Relaxed structures from a DFT study of these cases:
- MoCl5 adsorbed on a full inhibitor layer of bis(dimethylamino)dimethylsilane (bound by SiMe2(NMe2)2 → SiC4H12N* + C2H6N*; 1.1 per nm²), less one molecule per cell, on bare TiN(100)
- the reaction MoCl5 → MoCl4* + Cl* at a full inhibitor layer of bis(dimethylamino)dimethylsilane (bound by SiMe2(NMe2)2 → SiC4H12N* + C2H6N*; 1.1 per nm²), less one molecule per cell, on bare TiN(100)
- MoCl5 adsorbed on a full inhibitor layer of bis(dimethylamino)dimethylsilane (bound by SiMe2(NMe2)2 → SiC4H12N* + C2H6N*; 1.1 per nm²) on bare TiN(100)
- the reaction MoCl5 → MoCl4* + Cl* at a full inhibitor layer of bis(dimethylamino)dimethylsilane (bound by SiMe2(NMe2)2 → SiC4H12N* + C2H6N*; 1.1 per nm²) on bare TiN(100)

They can include metastable forms and reference structures, such as a clean host or a free molecule. Learned potentials proposed many of the starting structures, and made any amorphous part.

A slab (C12Cl5H36MoN84Si2Ti80, net moment 3 μB), relaxed in r2SCAN+rVV10 with the first 80 atoms held:
220
Lattice="13.3585 0 0 0 13.3585 0 0 0 25" pbc="T T F"
N 0 0 6
N 6.679 0 6
Ti 4.676 0.668 6
Ti 11.355 0.668 6
N 2.672 1.336 6
N 9.351 1.336 6
Ti 0.668 2.004 6
Ti 7.347 2.004 6
N 5.343 2.672 6
N 12.023 2.672 6
Ti 3.34 3.34 6
Ti 10.019 3.34 6
N 1.336 4.008 6
N 8.015 4.008 6
Ti 6.011 4.676 6
Ti 12.691 4.676 6
N 4.008 5.343 6
N 10.687 5.343 6
Ti 2.004 6.011 6
Ti 8.683 6.011 6
N 0 6.679 6
N 6.679 6.679 6
Ti 4.676 7.347 6
Ti 11.355 7.347 6
N 2.672 8.015 6
N 9.351 8.015 6
Ti 0.668 8.683 6
Ti 7.347 8.683 6
N 5.343 9.351 6
N 12.023 9.351 6
Ti 3.34 10.019 6
Ti 10.019 10.019 6
N 1.336 10.687 6
N 8.015 10.687 6
Ti 6.011 11.355 6
Ti 12.691 11.355 6
N 4.008 12.023 6
N 10.687 12.023 6
Ti 2.004 12.691 6
Ti 8.683 12.691 6
Ti 0 0 8.112
Ti 6.679 0 8.112
N 4.676 0.668 8.112
N 11.355 0.668 8.112
Ti 2.672 1.336 8.112
Ti 9.351 1.336 8.112
N 0.668 2.004 8.112
N 7.347 2.004 8.112
Ti 5.343 2.672 8.112
Ti 12.023 2.672 8.112
N 3.34 3.34 8.112
N 10.019 3.34 8.112
Ti 1.336 4.008 8.112
Ti 8.015 4.008 8.112
N 6.011 4.676 8.112
N 12.691 4.676 8.112
Ti 4.008 5.343 8.112
Ti 10.687 5.343 8.112
N 2.004 6.011 8.112
N 8.683 6.011 8.112
Ti 0 6.679 8.112
Ti 6.679 6.679 8.112
N 4.676 7.347 8.112
N 11.355 7.347 8.112
Ti 2.672 8.015 8.112
Ti 9.351 8.015 8.112
N 0.668 8.683 8.112
N 7.347 8.683 8.112
Ti 5.343 9.351 8.112
Ti 12.023 9.351 8.112
N 3.34 10.019 8.112
N 10.019 10.019 8.112
Ti 1.336 10.687 8.112
Ti 8.015 10.687 8.112
N 6.011 11.355 8.112
N 12.691 11.355 8.112
Ti 4.008 12.023 8.112
Ti 10.687 12.023 8.112
N 2.004 12.691 8.112
N 8.683 12.691 8.112
N 0.001 0.001 10.247
Ti 11.394 0.655 10.205
N 2.678 1.335 10.239
N 9.364 1.338 10.236
Ti 0.664 1.988 10.22
Ti 7.333 1.991 10.224
N 5.337 2.671 10.231
N 12.025 2.675 10.239
Ti 3.333 3.349 10.229
Ti 10.028 3.357 10.226
N 8.01 4.008 10.229
Ti 5.987 4.672 10.219
N 4.005 5.349 10.25
N 10.691 5.342 10.244
Ti 2.007 5.992 10.231
Ti 8.706 6.017 10.22
N 0.005 6.676 10.24
N 6.679 6.678 10.233
Ti 11.353 7.327 10.248
Ti 4.673 7.363 10.202
N 2.667 8.015 10.235
N 9.338 8.019 10.237
Ti 0.653 8.669 10.226
Ti 7.305 8.701 10.219
N 5.343 9.355 10.247
N 12.024 9.355 10.238
Ti 3.388 10.015 10.223
Ti 10.027 10.008 10.22
N 1.345 10.679 10.238
N 8.018 10.687 10.235
Ti 6.008 11.35 10.229
Ti 12.702 11.381 10.205
N 4.002 12.028 10.243
N 10.682 12.025 10.235
Ti 1.972 12.702 10.214
Ti 8.661 12.701 10.225
N 6.679 13.354 10.239
Ti 4.696 0.662 10.259
N 1.331 4.001 10.261
Ti 12.692 4.693 10.251
Ti 2.576 1.353 12.224
Ti 9.367 1.364 12.221
Ti 12.051 2.657 12.231
Ti 5.368 2.768 12.238
Ti 8.014 4.009 12.21
Ti 6.659 6.655 12.219
Ti 2.686 8.036 12.224
Ti 9.275 8.053 12.219
Ti 12.038 9.43 12.218
Ti 1.324 10.684 12.216
Ti 8.015 10.684 12.223
Ti 3.987 11.934 12.231
Ti 10.666 12.033 12.222
N 11.349 0.67 12.342
N 0.658 1.987 12.323
N 3.352 3.329 12.335
N 6.025 4.684 12.345
Ti 10.623 5.24 12.332
Ti 3.976 5.361 12.346
N 8.667 6.02 12.341
Ti 0.092 6.654 12.263
N 4.676 7.353 12.259
N 6.013 11.36 12.332
N 2.012 12.68 12.336
Ti 6.808 13.341 12.314
N 7.35 2.012 12.357
N 10.015 3.321 12.397
Ti 1.357 4.01 12.364
N 12.684 4.676 12.365
N 2.007 6.026 12.355
N 0.666 8.694 12.37
N 7.342 8.683 12.386
N 3.338 10.015 12.367
N 10.018 10.022 12.376
N 12.685 11.341 12.351
N 8.711 12.69 12.389
N 4.668 0.66 12.616
Ti 5.357 9.323 12.622
Ti 13.346 13.325 12.583
N 11.344 7.371 12.652
Si 4.947 0.665 14.346
Si 11.413 7.094 14.383
H 0.549 6.361 14.54
N 13.334 13.262 14.518
N 6.614 0.069 14.615
H 5.499 3.19 14.578
N 10.596 5.522 14.646
N 5.252 9.209 14.561
H 12.573 1.84 14.771
H 7.506 1.983 14.839
Cl 4.215 5.781 14.797
H 8.648 6.369 14.838
H 3.173 9.508 14.77
H 1.002 11.439 14.752
H 6.036 11.391 14.848
H 3.812 2.714 14.878
Cl 1.397 3.755 14.851
H 12.366 4.385 14.929
H 7.302 8.855 14.866
H 3.655 11.925 14.87
C 4.862 2.405 15.01
C 13.162 7.008 15.029
H 9.49 8.615 15.015
H 2.715 0.042 15.144
H 8.59 0.603 15.098
H 8.734 4.622 15.078
H 0.232 8.01 15.1
H 7.761 11.723 15.079
H 10.843 3.51 15.196
H 11.052 9.385 15.236
C 3.713 12.96 15.232
C 12.691 0.91 15.334
C 7.574 0.983 15.26
C 11.362 4.465 15.334
C 9.255 5.571 15.259
C 10.521 8.432 15.333
C 0.297 12.087 15.29
C 6.747 12.107 15.256
C 6.36 8.806 15.412
C 4.044 9.24 15.373
H 12.762 11.482 15.519
H 11.692 0.586 15.673
H 6.219 7.783 15.79
H 3.855 8.27 15.847
H 13.142 6.593 16.043
H 5.131 2.374 16.073
H 13.293 1.159 16.218
H 4.135 9.981 16.182
H 0.771 12.35 16.245
H 7.402 1.039 16.341
H 9.324 5.705 16.343
H 6.438 9.459 16.295
H 6.608 12.184 16.341
H 3.951 12.914 16.299
H 11.435 4.658 16.41
H 10.493 8.176 16.396
Mo 3.289 4.209 16.506
Cl 2.052 5.864 17.559
Cl 2.581 2.263 17.655
Cl 5.312 4.447 17.7

A slab (C12H36N84Si2Ti80), relaxed in r2SCAN+rVV10 with the first 80 atoms held:
214
Lattice="13.3585 0 0 0 13.3585 0 0 0 25" pbc="T T F"
N 0 0 6
N 6.679 0 6
Ti 4.676 0.668 6
Ti 11.355 0.668 6
N 2.672 1.336 6
N 9.351 1.336 6
Ti 0.668 2.004 6
Ti 7.347 2.004 6
N 5.343 2.672 6
N 12.023 2.672 6
Ti 3.34 3.34 6
Ti 10.019 3.34 6
N 1.336 4.008 6
N 8.015 4.008 6
Ti 6.011 4.676 6
Ti 12.691 4.676 6
N 4.008 5.343 6
N 10.687 5.343 6
Ti 2.004 6.011 6
Ti 8.683 6.011 6
N 0 6.679 6
N 6.679 6.679 6
Ti 4.676 7.347 6
Ti 11.355 7.347 6
N 2.672 8.015 6
N 9.351 8.015 6
Ti 0.668 8.683 6
Ti 7.347 8.683 6
N 5.343 9.351 6
N 12.023 9.351 6
Ti 3.34 10.019 6
Ti 10.019 10.019 6
N 1.336 10.687 6
N 8.015 10.687 6
Ti 6.011 11.355 6
Ti 12.691 11.355 6
N 4.008 12.023 6
N 10.687 12.023 6
Ti 2.004 12.691 6
Ti 8.683 12.691 6
Ti 0 0 8.112
Ti 6.679 0 8.112
N 4.676 0.668 8.112
N 11.355 0.668 8.112
Ti 2.672 1.336 8.112
Ti 9.351 1.336 8.112
N 0.668 2.004 8.112
N 7.347 2.004 8.112
Ti 5.343 2.672 8.112
Ti 12.023 2.672 8.112
N 3.34 3.34 8.112
N 10.019 3.34 8.112
Ti 1.336 4.008 8.112
Ti 8.015 4.008 8.112
N 6.011 4.676 8.112
N 12.691 4.676 8.112
Ti 4.008 5.343 8.112
Ti 10.687 5.343 8.112
N 2.004 6.011 8.112
N 8.683 6.011 8.112
Ti 0 6.679 8.112
Ti 6.679 6.679 8.112
N 4.676 7.347 8.112
N 11.355 7.347 8.112
Ti 2.672 8.015 8.112
Ti 9.351 8.015 8.112
N 0.668 8.683 8.112
N 7.347 8.683 8.112
Ti 5.343 9.351 8.112
Ti 12.023 9.351 8.112
N 3.34 10.019 8.112
N 10.019 10.019 8.112
Ti 1.336 10.687 8.112
Ti 8.015 10.687 8.112
N 6.011 11.355 8.112
N 12.691 11.355 8.112
Ti 4.008 12.023 8.112
Ti 10.687 12.023 8.112
N 2.004 12.691 8.112
N 8.683 12.691 8.112
Ti 4.692 0.66 10.222
Ti 11.389 0.658 10.207
N 2.677 1.332 10.238
N 9.36 1.339 10.237
Ti 0.658 1.973 10.214
Ti 7.33 1.99 10.228
N 5.341 2.669 10.234
N 12.023 2.673 10.236
Ti 3.345 3.326 10.219
Ti 10.024 3.358 10.228
N 1.331 4.002 10.238
N 8.013 4.008 10.231
Ti 6.006 4.672 10.217
Ti 12.67 4.695 10.239
N 10.687 5.346 10.24
N 4.006 5.35 10.235
Ti 1.999 6.019 10.222
Ti 8.712 6.017 10.23
N 6.681 6.679 10.236
N 13.357 6.68 10.234
Ti 11.355 7.333 10.207
Ti 4.679 7.373 10.199
N 2.671 8.02 10.231
N 9.344 8.019 10.238
Ti 0.656 8.674 10.223
Ti 7.315 8.697 10.224
N 12.025 9.357 10.239
Ti 3.379 10.014 10.224
Ti 10.027 10.008 10.221
N 1.343 10.683 10.235
N 8.018 10.687 10.235
Ti 6.008 11.352 10.23
Ti 12.7 11.386 10.208
N 4.003 12.025 10.24
N 10.681 12.026 10.238
Ti 1.982 12.703 10.214
Ti 8.661 12.7 10.226
N 6.677 13.354 10.24
N 0.002 0 10.253
N 5.345 9.354 10.256
Ti 2.582 1.365 12.223
Ti 9.364 1.366 12.22
Ti 12.05 2.654 12.225
Ti 5.36 2.768 12.23
Ti 1.344 4.012 12.216
Ti 8.009 4.009 12.215
Ti 3.98 5.35 12.221
Ti 0.1 6.657 12.239
Ti 6.668 6.656 12.221
Ti 2.683 8.038 12.224
Ti 9.271 8.056 12.223
Ti 12.045 9.436 12.218
Ti 1.328 10.686 12.212
Ti 8.018 10.685 12.223
Ti 3.98 11.932 12.229
Ti 10.666 12.035 12.224
N 11.348 0.671 12.348
Ti 10.639 5.231 12.317
N 4.67 7.325 12.32
N 6.011 11.363 12.348
N 2.017 12.681 12.337
Ti 6.804 13.341 12.309
N 0.668 2.011 12.371
N 7.345 2.013 12.369
N 3.334 3.338 12.383
N 10.018 3.321 12.404
N 6.005 4.685 12.398
N 12.698 4.678 12.381
N 2.013 6.017 12.397
N 8.676 6.021 12.368
N 0.666 8.691 12.382
N 7.351 8.679 12.387
N 3.333 10.021 12.362
N 10.021 10.021 12.385
N 12.683 11.344 12.36
N 8.707 12.694 12.394
Ti 5.361 9.332 12.52
Ti 0 13.327 12.527
N 4.656 0.677 12.672
N 11.361 7.376 12.701
Si 4.904 0.562 14.383
Si 11.362 7.098 14.405
N 5.218 9.165 14.522
N 0.007 13.287 14.516
N 6.606 0.056 14.646
H 3.122 9.1 14.642
N 10.687 5.457 14.672
H 0.492 6.52 14.688
H 12.843 1.926 14.787
H 5.216 3.05 14.836
H 0.834 11.376 14.783
H 3.879 11.629 14.77
H 7.385 2.014 14.852
H 12.541 4.461 14.865
H 8.675 6.097 14.859
H 6.157 11.348 14.858
H 9.275 8.396 14.975
H 7.268 9.208 14.951
H 8.559 0.707 15.071
H 11.109 3.459 15.147
H 8.94 4.365 15.096
H 3.931 7.57 15.088
C 4.007 8.677 15.132
H 7.87 11.786 15.051
H 2.74 12.955 15.082
H 3.596 2.489 15.217
C 13.082 7.144 15.164
H 0.102 8.169 15.165
C 3.785 12.647 15.176
C 7.524 1.018 15.266
C 12.717 0.957 15.281
C 4.651 2.205 15.253
C 11.547 4.45 15.306
C 9.356 5.364 15.285
H 6.497 7.655 15.311
C 10.305 8.327 15.341
C 6.346 8.757 15.319
H 10.733 9.331 15.266
C 0.135 12.069 15.268
C 6.837 12.097 15.258
H 11.629 0.787 15.406
H 12.535 11.524 15.38
H 13.024 6.801 16.202
H 3.943 8.952 16.198
H 4.028 12.557 16.24
H 13.147 1.05 16.292
H 4.948 2.121 16.303
H 6.719 12.143 16.349
H 0.521 12.254 16.284
H 7.386 1.053 16.355
H 11.628 4.613 16.39
H 9.408 5.505 16.373
H 10.249 8.058 16.401
H 6.224 9.043 16.378

A slab (C12Cl5H36MoN84Si2Ti80, net moment 1.9 μB), relaxed in r2SCAN+rVV10 with the first 80 atoms held:
220
Lattice="13.3585 0 0 0 13.3585 0 0 0 25" pbc="T T F"
N 0 0 6
N 6.679 0 6
Ti 4.676 0.668 6
Ti 11.355 0.668 6
N 2.672 1.336 6
N 9.351 1.336 6
Ti 0.668 2.004 6
Ti 7.347 2.004 6
N 5.343 2.672 6
N 12.023 2.672 6
Ti 3.34 3.34 6
Ti 10.019 3.34 6
N 1.336 4.008 6
N 8.015 4.008 6
Ti 6.011 4.676 6
Ti 12.691 4.676 6
N 4.008 5.343 6
N 10.687 5.343 6
Ti 2.004 6.011 6
Ti 8.683 6.011 6
N 0 6.679 6
N 6.679 6.679 6
Ti 4.676 7.347 6
Ti 11.355 7.347 6
N 2.672 8.015 6
N 9.351 8.015 6
Ti 0.668 8.683 6
Ti 7.347 8.683 6
N 5.343 9.351 6
N 12.023 9.351 6
Ti 3.34 10.019 6
Ti 10.019 10.019 6
N 1.336 10.687 6
N 8.015 10.687 6
Ti 6.011 11.355 6
Ti 12.691 11.355 6
N 4.008 12.023 6
N 10.687 12.023 6
Ti 2.004 12.691 6
Ti 8.683 12.691 6
Ti 0 0 8.112
Ti 6.679 0 8.112
N 4.676 0.668 8.112
N 11.355 0.668 8.112
Ti 2.672 1.336 8.112
Ti 9.351 1.336 8.112
N 0.668 2.004 8.112
N 7.347 2.004 8.112
Ti 5.343 2.672 8.112
Ti 12.023 2.672 8.112
N 3.34 3.34 8.112
N 10.019 3.34 8.112
Ti 1.336 4.008 8.112
Ti 8.015 4.008 8.112
N 6.011 4.676 8.112
N 12.691 4.676 8.112
Ti 4.008 5.343 8.112
Ti 10.687 5.343 8.112
N 2.004 6.011 8.112
N 8.683 6.011 8.112
Ti 0 6.679 8.112
Ti 6.679 6.679 8.112
N 4.676 7.347 8.112
N 11.355 7.347 8.112
Ti 2.672 8.015 8.112
Ti 9.351 8.015 8.112
N 0.668 8.683 8.112
N 7.347 8.683 8.112
Ti 5.343 9.351 8.112
Ti 12.023 9.351 8.112
N 3.34 10.019 8.112
N 10.019 10.019 8.112
Ti 1.336 10.687 8.112
Ti 8.015 10.687 8.112
N 6.011 11.355 8.112
N 12.691 11.355 8.112
Ti 4.008 12.023 8.112
Ti 10.687 12.023 8.112
N 2.004 12.691 8.112
N 8.683 12.691 8.112
Ti 4.677 0.676 10.13
N 0.006 -0.001 10.25
N 6.666 0 10.24
Ti 11.394 0.66 10.188
N 9.362 1.342 10.223
Ti 0.7 1.968 10.248
Ti 7.324 1.985 10.213
N 12.036 2.674 10.239
Ti 10.026 3.362 10.231
N 8.005 4.009 10.226
Ti 5.976 4.656 10.22
Ti 12.695 4.691 10.231
Ti 8.709 6.028 10.226
N 6.67 6.673 10.231
Ti 11.337 7.332 10.237
Ti 4.652 7.369 10.218
N 9.333 8.022 10.214
Ti 0.674 8.654 10.206
Ti 7.309 8.695 10.209
N 5.344 9.358 10.248
N 12.026 9.354 10.235
Ti 3.385 10.02 10.214
Ti 10.013 10 10.221
N 1.35 10.687 10.238
N 8.015 10.69 10.22
Ti 6.011 11.358 10.223
Ti 12.706 11.38 10.193
N 10.683 12.022 10.227
Ti 1.989 12.728 10.225
Ti 8.662 12.706 10.21
N 2.693 1.327 10.288
N 5.331 2.656 10.259
Ti 3.329 3.316 10.251
N 1.337 3.997 10.273
N 4.001 5.338 10.285
N 10.69 5.344 10.251
Ti 2.02 6 10.335
N 0.006 6.672 10.276
N 2.669 8.02 10.259
N 4.011 12.04 10.265
Ti 9.369 1.366 12.204
Ti 12.048 2.657 12.222
Ti 8.015 4.009 12.199
Ti 6.659 6.656 12.204
Ti 9.266 8.061 12.231
Ti 12.043 9.428 12.208
Ti 1.338 10.697 12.207
Ti 8.021 10.697 12.203
Ti 10.666 12.025 12.206
Ti 6.798 0.001 12.329
N 11.342 0.674 12.311
N 0.645 1.964 12.332
N 7.365 2.014 12.317
Ti 5.371 2.713 12.296
N 6.028 4.66 12.332
N 12.662 4.667 12.336
Ti 10.626 5.243 12.346
N 8.661 6.019 12.343
Ti 0.01 6.671 12.324
N 4.685 7.361 12.305
N 0.632 8.709 12.291
N 7.334 8.682 12.327
N 3.358 10.067 12.317
N 12.688 11.33 12.316
N 6.03 11.359 12.319
Ti 4.03 11.992 12.265
N 2.002 12.661 12.32
N 8.721 12.694 12.334
N 3.355 3.314 12.356
N 10.017 3.323 12.401
Ti 1.34 3.989 12.41
Ti 4.015 5.344 12.438
N 2.004 6.026 12.367
Ti 2.68 8.077 12.374
N 10.019 10.034 12.369
Ti 2.589 1.303 12.463
Ti 5.384 9.356 12.592
Ti 13.292 13.304 12.592
N 11.344 7.382 12.701
N 4.789 0.555 13.016
H 8.415 8.303 14.314
H 5.955 3.269 14.441
Si 10.904 7.313 14.404
Mo 1.871 6.086 14.495
N 5.396 9.365 14.53
N 13.036 13.145 14.502
N 7.049 0.13 14.565
Si 5.297 0.746 14.709
H 9.077 0.691 14.714
H 12.021 1.609 14.719
H 7.925 2.055 14.713
N 10.516 5.587 14.676
H 4.278 11.133 14.746
H 0.532 11.227 14.697
H 6.733 11.391 14.69
Cl 2.487 1.069 14.821
Cl 1.228 3.809 14.789
H 8.402 5.775 14.773
H 6.414 7.538 14.806
Cl 2.341 8.428 14.766
H 8.425 11.922 14.779
Cl 4.289 5.488 14.865
C 9.357 8.294 14.871
H 9.652 9.333 15.031
C 8.088 1.039 15.059
C 5.472 2.558 15.127
H 9.047 4.156 15.114
H 12.544 5.135 15.058
C 7.396 12.157 15.084
H 12.434 9.05 15.189
C 12.477 0.825 15.331
H 4.48 2.951 15.341
H 11.432 3.779 15.266
C 9.212 5.231 15.254
C 0.157 12.052 15.312
C 11.559 4.855 15.416
C 5.946 8.34 15.386
C 4.717 10.334 15.352
C 12.142 8.058 15.558
H 13.057 7.49 15.715
H 9.084 7.873 15.845
H 3.904 9.883 15.931
H 11.692 0.427 15.996
H 13.243 1.301 15.957
H 6.058 2.641 16.048
H 5.163 7.873 15.996
H 12.716 11.644 15.951
H 0.98 12.37 15.967
H 6.705 8.757 16.068
H 5.398 10.795 16.074
H 8.131 1.043 16.157
H 7.369 12.123 16.18
H 9.187 5.429 16.333
H 3.981 12.576 16.293
C 4.743 13.346 16.342
H 11.511 5.067 16.49
H 11.674 8.207 16.537
H 4.305 0.816 16.903
Cl 1.422 6.186 16.866
H 5.598 12.967 16.908

A slab (C6Cl5H18MoN82SiTi80, net moment 1.1 μB), relaxed in r2SCAN+rVV10 with the first 80 atoms held:
193
Lattice="13.3585 0 0 0 13.3585 0 0 0 25" pbc="T T F"
N 0 0 6
N 6.679 0 6
Ti 4.676 0.668 6
Ti 11.355 0.668 6
N 2.672 1.336 6
N 9.351 1.336 6
Ti 0.668 2.004 6
Ti 7.347 2.004 6
N 5.343 2.672 6
N 12.023 2.672 6
Ti 3.34 3.34 6
Ti 10.019 3.34 6
N 1.336 4.008 6
N 8.015 4.008 6
Ti 6.011 4.676 6
Ti 12.691 4.676 6
N 4.008 5.343 6
N 10.687 5.343 6
Ti 2.004 6.011 6
Ti 8.683 6.011 6
N 0 6.679 6
N 6.679 6.679 6
Ti 4.676 7.347 6
Ti 11.355 7.347 6
N 2.672 8.015 6
N 9.351 8.015 6
Ti 0.668 8.683 6
Ti 7.347 8.683 6
N 5.343 9.351 6
N 12.023 9.351 6
Ti 3.34 10.019 6
Ti 10.019 10.019 6
N 1.336 10.687 6
N 8.015 10.687 6
Ti 6.011 11.355 6
Ti 12.691 11.355 6
N 4.008 12.023 6
N 10.687 12.023 6
Ti 2.004 12.691 6
Ti 8.683 12.691 6
Ti 0 0 8.112
Ti 6.679 0 8.112
N 4.676 0.668 8.112
N 11.355 0.668 8.112
Ti 2.672 1.336 8.112
Ti 9.351 1.336 8.112
N 0.668 2.004 8.112
N 7.347 2.004 8.112
Ti 5.343 2.672 8.112
Ti 12.023 2.672 8.112
N 3.34 3.34 8.112
N 10.019 3.34 8.112
Ti 1.336 4.008 8.112
Ti 8.015 4.008 8.112
N 6.011 4.676 8.112
N 12.691 4.676 8.112
Ti 4.008 5.343 8.112
Ti 10.687 5.343 8.112
N 2.004 6.011 8.112
N 8.683 6.011 8.112
Ti 0 6.679 8.112
Ti 6.679 6.679 8.112
N 4.676 7.347 8.112
N 11.355 7.347 8.112
Ti 2.672 8.015 8.112
Ti 9.351 8.015 8.112
N 0.668 8.683 8.112
N 7.347 8.683 8.112
Ti 5.343 9.351 8.112
Ti 12.023 9.351 8.112
N 3.34 10.019 8.112
N 10.019 10.019 8.112
Ti 1.336 10.687 8.112
Ti 8.015 10.687 8.112
N 6.011 11.355 8.112
N 12.691 11.355 8.112
Ti 4.008 12.023 8.112
Ti 10.687 12.023 8.112
N 2.004 12.691 8.112
N 8.683 12.691 8.112
Ti 11.374 0.634 10.217
N 2.673 1.327 10.24
N 9.357 1.336 10.233
Ti 0.665 1.994 10.21
Ti 7.326 1.998 10.231
N 5.339 2.671 10.228
N 12.019 2.666 10.234
Ti 3.347 3.336 10.222
Ti 10.018 3.336 10.21
N 1.334 4.009 10.233
N 8.015 4.008 10.231
Ti 6.004 4.668 10.227
Ti 12.686 4.679 10.212
N 10.686 5.346 10.233
N 4.007 5.356 10.233
Ti 2.005 6.018 10.214
Ti 8.685 6.012 10.214
N 0.005 6.687 10.235
N 6.682 6.68 10.232
Ti 4.691 7.374 10.202
Ti 11.365 7.355 10.208
N 2.665 8.018 10.235
N 9.345 8.022 10.238
Ti 0.648 8.72 10.223
Ti 7.313 8.7 10.209
Ti 3.369 10.013 10.23
Ti 10.052 10.029 10.221
N 8.022 10.685 10.235
Ti 6.003 11.347 10.235
N 4.002 12.026 10.246
Ti 1.975 12.669 10.233
Ti 8.668 12.697 10.216
N 6.679 13.353 10.244
Ti 4.69 0.667 10.252
N 5.345 9.353 10.252
N 12.024 9.357 10.27
N 1.337 10.684 10.277
N 10.687 12.021 10.267
N 13.357 13.349 10.271
Ti 12.689 11.353 10.355
Ti 2.59 1.369 12.221
Ti 9.366 1.366 12.219
Ti 12.029 2.683 12.224
Ti 5.359 2.776 12.242
Ti 1.336 4.031 12.219
Ti 8.035 4.016 12.219
Ti 10.682 5.335 12.222
Ti 3.985 5.353 12.218
Ti 0.007 6.667 12.225
Ti 6.68 6.665 12.22
Ti 2.683 8.012 12.223
Ti 9.347 7.999 12.218
Ti 8.006 10.668 12.216
Ti 3.992 11.936 12.236
N 11.342 0.69 12.327
N 0.671 2.036 12.326
N 4.67 7.325 12.316
N 11.343 7.313 12.305
N 0.671 8.658 12.324
N 7.359 8.674 12.335
N 3.371 10.002 12.329
N 9.995 9.999 12.323
N 2.021 12.699 12.343
N 8.674 12.698 12.327
Ti 6.79 13.354 12.32
Ti 13.356 0.025 12.399
N 7.351 2.023 12.356
N 3.328 3.349 12.373
N 10.022 3.344 12.381
N 6.012 4.693 12.393
N 12.689 4.681 12.379
N 2.003 6.018 12.381
N 8.688 6.013 12.384
Ti 12.003 9.313 12.407
Ti 1.342 10.67 12.411
N 6.015 11.353 12.355
N 12.679 11.352 12.436
Ti 10.635 12.038 12.391
N 4.66 0.686 12.65
Ti 5.373 9.315 12.586
Si 4.945 0.738 14.379
N 5.414 9.07 14.524
N 6.616 0.147 14.621
H 5.416 3.285 14.584
H 3.364 8.6 14.671
Mo 12.655 11.312 14.666
Cl 0.062 0.283 14.834
H 7.495 2.068 14.825
Cl 11.869 9.005 14.82
Cl 1.567 10.496 14.836
Cl 10.359 12.096 14.828
H 7.467 9.427 14.864
H 6.05 11.471 14.874
H 3.842 11.951 15.009
H 8.596 0.699 15.089
C 4.844 2.482 15.071
H 3.803 2.809 15.112
C 7.579 1.071 15.249
C 4.306 8.433 15.2
H 7.763 11.829 15.167
H 2.738 13.301 15.193
H 4.464 7.343 15.295
C 6.61 8.936 15.327
C 6.742 12.196 15.294
C 3.783 13.003 15.312
H 6.882 7.875 15.475
H 5.227 2.444 16.096
H 4.161 8.836 16.211
H 7.418 1.124 16.332
H 6.472 9.368 16.328
H 6.555 12.291 16.371
H 4.01 13.02 16.383
Cl 12.632 11.308 17.038
